Relaxed point defects in Al5S3As3 (Pmc21)

Each is one defect in a periodic cell, named by the atoms that it adds and removes. Nearby atoms may have rearranged, and its site needn't be the most stable one. Unless it was free, the lattice is the bulk crystal's, which may come from another functional.

Ge in place of one As atom (Al40As23GeS24, charge +1, atomic moments summing to 1 μB), relaxed in r2SCAN+rVV10:
88
Lattice="11.5528 -6.7848 0 -11.5528 -6.7848 0 0 -6.7848 -12.7507" pbc="T T T"
Al -1.769 -15.905 -12.685
Al 1.734 -15.92 -12.684
Al -1.733 -9.132 -12.684
Al 1.77 -9.125 -12.684
S -1.876 -15.886 -10.363
S 1.768 -15.899 -10.36
As 3.713 -12.457 -10.374
As -7.879 -12.447 -10.379
As -3.689 -12.432 -10.379
As 7.842 -12.443 -10.376
S -1.768 -9.106 -10.361
S 1.876 -9.116 -10.362
As 5.775 -9.058 -10.388
S 0.011 -12.302 -10.26
Ge -5.769 -9 -10.331
S -0.023 -5.514 -10.261
Al -3.732 -14.771 -9.619
Al 3.609 -14.79 -9.631
Al -5.791 -11.494 -9.606
Al 5.776 -11.38 -9.622
Al -3.61 -7.989 -9.638
Al 3.726 -7.995 -9.616
Al -9.826 -11.25 -9.484
Al -1.735 -11.241 -9.486
Al 1.766 -11.249 -9.489
Al 9.782 -11.236 -9.489
As -3.71 -14.699 -7.184
As 3.702 -14.705 -7.184
S -9.696 -11.261 -7.168
As -5.78 -11.291 -7.193
S -1.861 -11.257 -7.17
S 1.874 -11.256 -7.17
As 5.776 -11.312 -7.194
S 9.678 -11.252 -7.17
As -3.702 -7.916 -7.187
As 3.709 -7.916 -7.182
S 0.002 -14.881 -7.086
S 0.001 -8.096 -7.086
Al -7.849 -12.383 -6.437
Al -3.707 -12.38 -6.441
Al 3.726 -12.375 -6.435
Al 7.827 -12.374 -6.435
Al -5.774 -8.964 -6.438
Al 5.776 -8.99 -6.447
Al -9.795 -9.126 -6.293
Al -1.759 -9.121 -6.296
Al 1.765 -9.12 -6.302
Al 9.787 -9.116 -6.304
As -3.713 -12.428 -3.998
As 3.709 -12.436 -3.99
S -9.68 -9.091 -3.979
S -1.873 -9.088 -3.981
S 1.875 -9.094 -3.981
S 9.678 -9.093 -3.983
As -5.776 -9.039 -4.012
As 5.777 -9.039 -4.011
As -3.71 -5.649 -3.99
As 3.713 -5.646 -3.995
S -0.005 -12.254 -3.911
S 0.005 -5.47 -3.909
Al -5.777 -11.358 -3.256
Al 5.776 -11.355 -3.261
Al 3.727 -7.971 -3.256
Al 7.827 -7.968 -3.258
Al -7.825 -7.971 -3.245
Al -3.727 -7.97 -3.245
Al -1.765 -11.226 -3.121
Al 1.759 -11.234 -3.124
Al -1.759 -4.448 -3.125
Al 1.765 -4.444 -3.119
S -1.867 -11.256 -0.801
S 1.862 -11.265 -0.802
As -7.839 -7.925 -0.809
As -3.713 -7.922 -0.808
As 3.684 -7.91 -0.795
As 7.874 -7.905 -0.799
As -5.778 -4.535 -0.792
S -1.864 -4.478 -0.802
S 1.868 -4.477 -0.798
As 5.776 -4.525 -0.826
S -0.01 -8.094 -0.732
S 0.014 -1.311 -0.732
Al 5.782 -8.964 -0.175
Al -5.776 -8.994 -0.066
Al -7.848 -5.609 -0.067
Al -3.707 -5.606 -0.067
Al 3.725 -5.582 -0.059
Al 7.83 -5.578 -0.06

Ge in place of one As atom (Al40As23GeS24, charge +3), relaxed in r2SCAN+rVV10:
88
Lattice="11.5528 -6.7848 0 -11.5528 -6.7848 0 0 -6.7848 -12.7507" pbc="T T T"
Al -1.785 -15.905 -12.653
Al 1.721 -9.199 -12.71
Al -1.769 -9.112 -12.671
Ge -7.656 -11.676 -10.877
S 2.519 -16.426 -10.491
As -3.662 -12.401 -10.363
As 3.676 -12.449 -10.383
As 7.816 -12.437 -10.443
S 1.801 -9.136 -10.355
As 5.812 -9.03 -10.44
As -5.566 -8.893 -10.378
S -1.954 -15.861 -10.334
S -0.019 -12.327 -10.26
S -1.756 -9.072 -10.35
S 0.042 -18.738 -10.122
Al 5.766 -11.39 -9.65
Al -3.747 -14.69 -9.581
Al 3.932 -14.725 -9.58
Al -5.584 -11.183 -9.582
Al -3.544 -7.899 -9.566
Al 1.721 -11.308 -9.462
Al -1.723 -11.207 -9.473
Al 9.623 -11.216 -9.5
Al 3.73 -8.473 -9.489
Al 0.973 -17.252 -8.846
S 0.158 -15.415 -7.542
As -3.665 -14.696 -7.164
As 3.746 -14.71 -7.16
S 9.604 -11.367 -7.173
As -5.732 -11.313 -7.194
S 1.868 -11.264 -7.155
As 5.766 -11.33 -7.222
S -1.835 -11.237 -7.162
As 3.752 -7.956 -7.173
S 0.014 -8.073 -7.116
As -3.673 -7.933 -7.142
S -9.624 -11.348 -6.993
Al -7.72 -12.43 -6.429
Al -3.669 -12.365 -6.419
Al 3.729 -12.374 -6.425
Al 9.769 -9.253 -6.394
Al -5.734 -9 -6.422
Al 5.835 -9.043 -6.414
Al -3.808 -5.644 -6.366
Al -1.722 -9.103 -6.264
Al 1.747 -9.11 -6.311
Al -9.629 -9.221 -6.207
S -0.089 -12.27 -4.051
S 9.724 -9.097 -4.086
As 3.662 -12.451 -3.983
As -3.735 -12.429 -3.998
S -9.754 -9.074 -3.953
As -5.784 -9.051 -4
S 1.851 -9.07 -4.007
As 5.781 -9.061 -3.98
As 3.699 -5.661 -4.005
S -1.855 -9.068 -3.949
As -3.781 -5.634 -3.923
S -0.052 -5.515 -3.906
Al -5.798 -11.373 -3.255
Al 1.665 -11.235 -3.281
Al -7.847 -7.999 -3.266
Al 3.726 -7.976 -3.257
Al 7.865 -7.972 -3.296
Al 5.69 -11.364 -3.186
Al -3.732 -7.972 -3.233
Al -1.794 -11.226 -3.146
Al 1.718 -4.49 -3.144
Al -1.788 -4.442 -3.134
S 1.602 -11.276 -0.97
As 7.877 -7.917 -0.858
S -1.873 -11.237 -0.818
As -7.878 -8.012 -0.822
As -3.714 -7.912 -0.8
As 3.71 -7.944 -0.82
As 5.738 -4.552 -0.829
S 1.811 -4.536 -0.815
S -1.948 -4.446 -0.814
S 0.002 -1.309 -0.71
As -5.924 -4.524 -0.627
S 0.022 -7.991 -0.419
Al -8.158 -5.679 -0.388
Al -5.766 -9.013 -0.123
Al 5.811 -8.916 -0.06
Al 3.68 -5.622 -0.077
Al 7.823 -5.595 -0.126
Al 1.777 -9.189 -0.032
Al -3.759 -5.604 -0.037

Ge in place of one As atom (Al40As23GeS24, charge +2, atomic moments summing to 0.5 μB), loosely relaxed in r2SCAN+rVV10:
88
Lattice="11.5528 -6.7848 0 -11.5528 -6.7848 0 0 -6.7848 -12.7507" pbc="T T T"
Al 1.823 -16.057 -12.701
Al -1.759 -9.113 -12.694
Al 1.739 -9.149 -12.709
Al -1.772 -15.925 -12.648
Ge -7.744 -12.074 -10.565
S 2.492 -16.579 -10.398
As 3.64 -12.495 -10.38
As -3.678 -12.396 -10.391
As 7.733 -12.426 -10.439
S -1.797 -9.052 -10.37
S 1.814 -9.097 -10.384
As -5.618 -8.974 -10.404
As 5.688 -8.944 -10.411
S -1.998 -15.883 -10.337
S -0.022 -12.272 -10.268
S -0.017 -18.801 -10.075
Al 5.679 -11.327 -9.666
Al 3.886 -14.802 -9.592
Al -3.801 -14.691 -9.623
Al -5.639 -11.243 -9.566
Al -3.622 -7.918 -9.604
Al 3.601 -7.918 -9.631
Al -1.748 -11.189 -9.488
Al 1.735 -11.243 -9.49
Al 9.569 -11.237 -9.509
Al 0.922 -17.306 -8.801
S 0.143 -15.432 -7.527
As -3.67 -14.679 -7.196
As 3.737 -14.713 -7.169
S 9.584 -11.359 -7.186
As -5.73 -11.311 -7.163
As 5.754 -11.313 -7.238
S -1.837 -11.235 -7.171
S 1.855 -11.247 -7.177
As -3.688 -7.94 -7.174
As 3.727 -7.922 -7.208
S 0.006 -8.064 -7.102
S -9.63 -11.355 -6.945
Al 3.712 -12.365 -6.459
Al 5.81 -9.005 -6.475
Al -3.671 -12.358 -6.414
Al 9.744 -9.245 -6.404
Al -5.741 -8.998 -6.42
Al -3.817 -5.652 -6.405
Al 3.836 -5.657 -6.378
Al -1.733 -9.103 -6.276
Al 1.758 -9.099 -6.319
Al -9.631 -9.22 -6.194
S 9.72 -9.09 -4.099
As -3.712 -12.424 -3.989
As 3.7 -12.44 -4.028
S -0.043 -12.264 -4.009
S -1.852 -9.079 -3.958
S 1.867 -9.078 -4.004
As -5.771 -9.043 -3.999
As 5.781 -9.038 -4.036
As 3.721 -5.658 -3.955
As -3.732 -5.645 -3.977
S -9.731 -9.056 -3.94
S -0.011 -5.496 -3.9
Al 5.751 -11.357 -3.276
Al -7.822 -7.969 -3.262
Al 7.857 -7.971 -3.304
Al -5.776 -11.359 -3.234
Al 1.728 -11.242 -3.241
Al -3.72 -7.968 -3.237
Al 3.731 -7.986 -3.236
Al -1.765 -4.438 -3.151
Al -1.767 -11.231 -3.134
Al 1.748 -4.466 -3.117
S 1.738 -11.336 -0.923
As 7.87 -7.925 -0.864
S -1.852 -11.259 -0.805
As -7.851 -7.975 -0.833
As 3.713 -7.969 -0.794
As -3.685 -7.921 -0.805
As -5.813 -4.529 -0.811
S -1.9 -4.455 -0.831
S 1.842 -4.504 -0.8
As 5.752 -4.538 -0.809
S 0 -1.309 -0.752
S 0.075 -8.057 -0.363
Al -7.947 -5.634 -0.274
Al -5.76 -8.992 -0.092
Al 5.814 -8.98 -0.086
Al -3.733 -5.598 -0.077
Al 3.694 -5.633 -0.068
Al 7.824 -5.604 -0.122

Ge in place of one As atom (Al80As47GeS48, charge -1), relaxed in r2SCAN+rVV10:
176
Lattice="-11.5528 0 12.7507 11.5528 0 12.7507 -11.5528 13.5697 0" pbc="T T T"
As -5.776 4.516 2.357
S -1.881 4.464 2.387
As -7.842 7.907 2.376
S -9.678 11.239 2.391
S 0 1.303 2.491
Al -3.731 5.589 3.123
Al -5.776 8.99 3.116
Al -7.832 12.381 3.126
Al -1.768 2.329 3.255
Al -9.782 9.111 3.26
As -5.776 2.262 5.548
As -5.776 9.045 5.548
S -1.879 2.31 5.574
S 1.879 2.314 5.574
As -7.842 5.651 5.559
As -3.711 5.65 5.559
S -9.675 9.093 5.58
As -15.263 12.436 5.562
As -7.845 12.436 5.567
S -0.005 5.465 5.674
S -11.552 12.252 5.68
Al -3.729 1.183 6.311
Al 3.731 1.188 6.316
Al -5.777 4.576 6.312
Al -7.821 7.968 6.314
Al -3.732 7.968 6.314
Al -5.777 11.363 6.307
Al -1.773 4.443 6.444
Al 1.774 4.449 6.449
Al -9.778 11.229 6.449
Al -13.325 11.231 6.451
As -7.847 1.126 8.746
As -3.706 1.125 8.745
As -5.776 4.519 8.738
As -7.843 7.914 8.749
As -3.71 7.914 8.748
As -17.329 11.305 8.74
As -5.776 11.301 8.74
As 3.705 1.124 8.757
S -9.675 4.461 8.759
S -1.878 4.461 8.759
S 1.875 4.465 8.773
S -9.675 11.25 8.768
S -13.429 11.253 8.77
S -1.878 11.25 8.768
S -0.003 1.311 8.866
S -11.553 8.102 8.861
S -0.001 8.102 8.861
Al -5.776 2.197 9.49
Al 5.777 2.205 9.486
Al -7.828 5.595 9.504
Al -3.724 5.595 9.504
Al 3.735 5.59 9.496
Al -5.776 8.985 9.505
Al -15.282 12.381 9.506
Al -7.822 12.378 9.506
Al -3.73 12.378 9.506
Al -9.779 2.334 9.643
Al -1.774 2.334 9.643
Al 1.769 2.332 9.639
Al -13.325 9.119 9.639
Al -9.778 9.116 9.641
Al -1.775 9.116 9.641
As -5.776 2.27 11.905
As 5.777 2.26 11.922
As -7.845 5.648 11.924
As -3.708 5.648 11.924
As -15.262 5.652 11.937
As 3.71 5.652 11.937
As -5.776 9.036 11.935
As -17.329 9.051 11.931
As -19.397 12.442 11.941
As -15.262 12.441 11.942
As -7.843 12.435 11.944
As -3.71 12.434 11.944
S -9.668 2.315 11.958
S -1.884 2.315 11.958
S 1.877 2.308 11.958
S -11.555 5.46 12.035
S 0.004 5.46 12.036
S -13.429 9.096 11.958
S -9.67 9.1 11.957
S -1.883 9.1 11.957
S 1.876 9.095 11.958
S -11.554 12.249 12.043
S 0.002 12.25 12.043
Al -7.808 1.194 12.701
Al -3.745 1.194 12.701
Al 3.732 1.183 12.689
Al 7.821 1.183 12.689
Al -5.776 4.581 12.735
Al 5.776 4.576 12.676
Al -15.283 7.968 12.688
Al -7.825 7.952 12.705
Al -3.727 7.951 12.705
Al 3.731 7.968 12.689
Al -17.329 11.368 12.688
Al -5.777 11.35 12.687
Al -13.322 4.446 12.819
Al 1.77 4.445 12.819
Al -9.777 4.454 12.835
Al -1.775 4.454 12.835
Al -13.326 11.232 12.823
Al -9.784 11.231 12.826
Al -1.768 11.231 12.826
Al 1.774 11.232 12.823
As -7.842 1.113 15.135
As -3.711 1.113 15.135
As 3.712 1.126 15.126
As 7.841 1.125 15.126
S -9.729 4.483 15.15
Ge -5.777 4.528 15.131
S -1.824 4.483 15.149
S 1.882 4.463 15.138
As -15.263 7.906 15.126
As -7.862 7.913 15.14
As -3.69 7.913 15.139
S -13.428 11.239 15.141
As -17.329 11.305 15.119
S -9.69 11.273 15.145
As -5.776 11.291 15.118
S -1.863 11.273 15.145
S 0 1.303 15.242
S -11.551 8.097 15.239
S -0.002 8.097 15.239
Al -5.776 2.243 15.861
Al 5.777 2.202 15.868
Al -7.807 5.565 15.866
Al -3.746 5.565 15.867
Al 3.731 5.589 15.873
Al -5.776 8.961 15.863
Al -15.274 12.38 15.877
Al -7.821 12.376 15.873
Al -3.731 12.376 15.873
Al -9.775 2.344 15.995
Al -1.778 2.344 15.994
Al 1.768 2.328 16.005
Al -13.324 9.111 16.011
Al -9.779 9.129 16.007
Al -1.775 9.13 16.007
As -5.776 2.243 18.312
S -1.878 2.315 18.325
S 1.879 2.31 18.324
As -7.861 5.661 18.323
As -3.692 5.661 18.323
As -5.777 9.038 18.302
S -13.43 9.093 18.331
S -9.678 9.103 18.331
S -1.875 9.103 18.331
As -15.26 12.436 18.318
As -7.843 12.436 18.312
S 0.006 5.465 18.424
S -11.552 12.252 18.431
Al -5.777 4.577 19.021
Al -3.731 1.188 19.067
Al 3.73 1.183 19.062
Al -7.828 7.964 19.07
Al -3.725 7.964 19.069
Al -5.777 11.352 19.056
Al -1.773 4.449 19.2
Al 1.773 4.442 19.195
Al -13.326 11.229 19.199
Al -9.78 11.23 19.202
As -3.704 1.124 21.508
As -5.776 4.516 21.47
S -1.875 4.465 21.523
As -7.843 7.914 21.511
As -3.709 7.913 21.51
S -9.676 11.253 21.521
S 0.002 1.311 21.617
Al -3.735 5.59 22.247
Al -5.776 8.989 22.25
Al -7.823 12.382 22.256
Al -1.769 2.333 22.39
Al -9.781 9.118 22.39
S -1.877 2.308 24.709

Ge in place of one As atom (Al80As47GeS48, atomic moments summing to 0.5 μB), loosely relaxed in r2SCAN+rVV10:
176
Lattice="-11.5528 0 12.7507 11.5528 0 12.7507 -11.5528 13.5697 0" pbc="T T T"
As -5.776 4.517 2.368
S -1.884 4.463 2.39
As -7.841 7.905 2.381
S -9.683 11.232 2.394
S -0.013 1.288 2.499
Al -3.731 5.59 3.132
Al -5.776 8.985 3.125
Al -7.837 12.362 3.133
Al -1.775 2.33 3.264
Al -9.784 9.103 3.263
As -5.776 2.267 5.559
S -1.879 2.314 5.587
S 1.875 2.308 5.582
As -7.845 5.653 5.572
As -3.708 5.653 5.573
As -5.776 9.046 5.559
S -9.678 9.093 5.584
As -15.261 12.446 5.572
As -7.846 12.431 5.571
S 0.002 5.472 5.676
S -11.551 12.252 5.675
Al -3.733 1.192 6.328
Al 3.724 1.176 6.324
Al -5.776 4.58 6.317
Al -7.824 7.97 6.319
Al -3.729 7.97 6.319
Al -5.777 11.362 6.313
Al 1.78 4.447 6.436
Al -1.766 4.448 6.452
Al -13.323 11.235 6.453
Al -9.782 11.228 6.451
As -17.329 11.3 8.742
As -5.776 11.306 8.745
As -7.836 1.131 8.774
As -3.716 1.131 8.773
As 3.706 1.125 8.761
S -9.677 4.466 8.772
As -5.776 4.527 8.756
S -1.875 4.467 8.772
S 1.884 4.466 8.759
As -7.845 7.92 8.759
As -3.707 7.92 8.758
S -13.43 11.256 8.773
S -9.676 11.255 8.77
S -1.877 11.256 8.77
S -0.002 1.314 8.858
S -11.551 8.099 8.858
S -0.002 8.099 8.858
Al -5.776 2.22 9.533
Al 5.777 2.205 9.488
Al -7.831 5.603 9.503
Al -3.722 5.603 9.503
Al 3.734 5.593 9.498
Al -5.776 8.993 9.5
Al -15.285 12.377 9.512
Al -7.824 12.381 9.509
Al -3.729 12.381 9.51
Al -9.784 2.333 9.643
Al -1.769 2.333 9.643
Al 1.77 2.335 9.635
Al -13.325 9.117 9.633
Al -9.786 9.125 9.641
Al -1.767 9.125 9.641
As 5.777 2.266 11.923
As -15.267 5.655 11.937
As -7.877 5.682 11.949
As -3.676 5.682 11.95
As 3.713 5.656 11.937
As -17.329 9.046 11.924
As -5.776 9.054 11.931
As -19.393 12.446 11.949
As -15.266 12.446 11.949
As -7.845 12.443 11.946
As -3.708 12.443 11.946
S -9.678 2.315 11.961
As -5.776 2.305 11.999
S -1.875 2.315 11.961
S 1.878 2.315 11.955
S -11.564 5.465 12.021
S 0.012 5.465 12.021
S -13.433 9.098 11.953
S -9.686 9.117 11.958
S -1.867 9.117 11.958
S 1.88 9.098 11.953
S -11.561 12.263 12.046
S 0.009 12.263 12.046
Al -5.777 4.673 12.645
Al -7.831 1.19 12.717
Al -3.721 1.19 12.717
Al 3.731 1.191 12.692
Al 7.822 1.191 12.691
Al 5.776 4.578 12.685
Al -15.283 7.969 12.692
Al -7.834 8.001 12.699
Al -3.718 8 12.699
Al 3.731 7.969 12.693
Al -17.329 11.361 12.69
Al -5.777 11.369 12.691
Al -9.809 4.444 12.831
Al -1.743 4.444 12.832
Al 1.777 4.45 12.82
Al -13.33 4.45 12.819
Al -13.324 11.232 12.825
Al -9.789 11.249 12.83
Al -1.763 11.249 12.83
Al 1.772 11.231 12.825
As -7.856 1.101 15.147
As -3.696 1.102 15.147
As 3.714 1.129 15.13
As 7.839 1.129 15.129
S -9.763 4.463 15.144
S -1.789 4.463 15.144
S 1.884 4.462 15.141
As -15.264 7.905 15.131
As -7.86 7.927 15.129
As -3.692 7.927 15.129
S -13.423 11.233 15.144
As -17.329 11.3 15.121
S -9.688 11.276 15.149
As -5.776 11.3 15.123
S -1.865 11.277 15.149
S 0.013 1.288 15.25
Ge -5.776 4.478 15.184
S -11.547 8.09 15.239
S -0.006 8.09 15.239
Al -7.878 5.58 15.805
Al -3.675 5.58 15.806
Al -5.776 2.165 15.9
Al 5.777 2.205 15.875
Al 3.731 5.59 15.883
Al -5.776 8.977 15.868
Al -15.269 12.362 15.884
Al -7.823 12.384 15.882
Al -3.73 12.384 15.882
Al -9.794 2.323 16.012
Al -1.759 2.323 16.012
Al 1.774 2.329 16.015
Al -13.321 9.103 16.014
Al -9.789 9.137 16.009
Al -1.764 9.138 16.009
As -5.776 2.237 18.336
S -1.874 2.308 18.334
S 1.88 2.313 18.337
As -7.84 5.65 18.275
As -3.713 5.65 18.276
S -13.427 9.093 18.335
S -9.676 9.105 18.329
As -5.776 9.052 18.301
S -1.876 9.106 18.329
As -15.26 12.431 18.322
As -7.844 12.446 18.323
S -0.001 5.472 18.426
S -11.554 12.252 18.426
Al -5.776 4.57 19.034
Al -7.823 7.965 19.049
Al -3.729 7.965 19.049
Al -3.723 1.176 19.074
Al 3.734 1.192 19.079
Al -5.776 11.366 19.06
Al -1.779 4.448 19.187
Al 1.767 4.448 19.202
Al -13.323 11.229 19.202
Al -9.781 11.235 19.204
As -3.705 1.125 21.511
As -5.776 4.519 21.473
S -1.883 4.466 21.51
As -7.845 7.907 21.492
As -3.707 7.907 21.492
S -9.675 11.255 21.523
S 0.001 1.314 21.609
Al -3.734 5.592 22.249
Al -5.776 8.981 22.239
Al -7.821 12.377 22.263
Al -1.77 2.336 22.386
Al -9.781 9.116 22.384
S -1.877 2.316 24.706
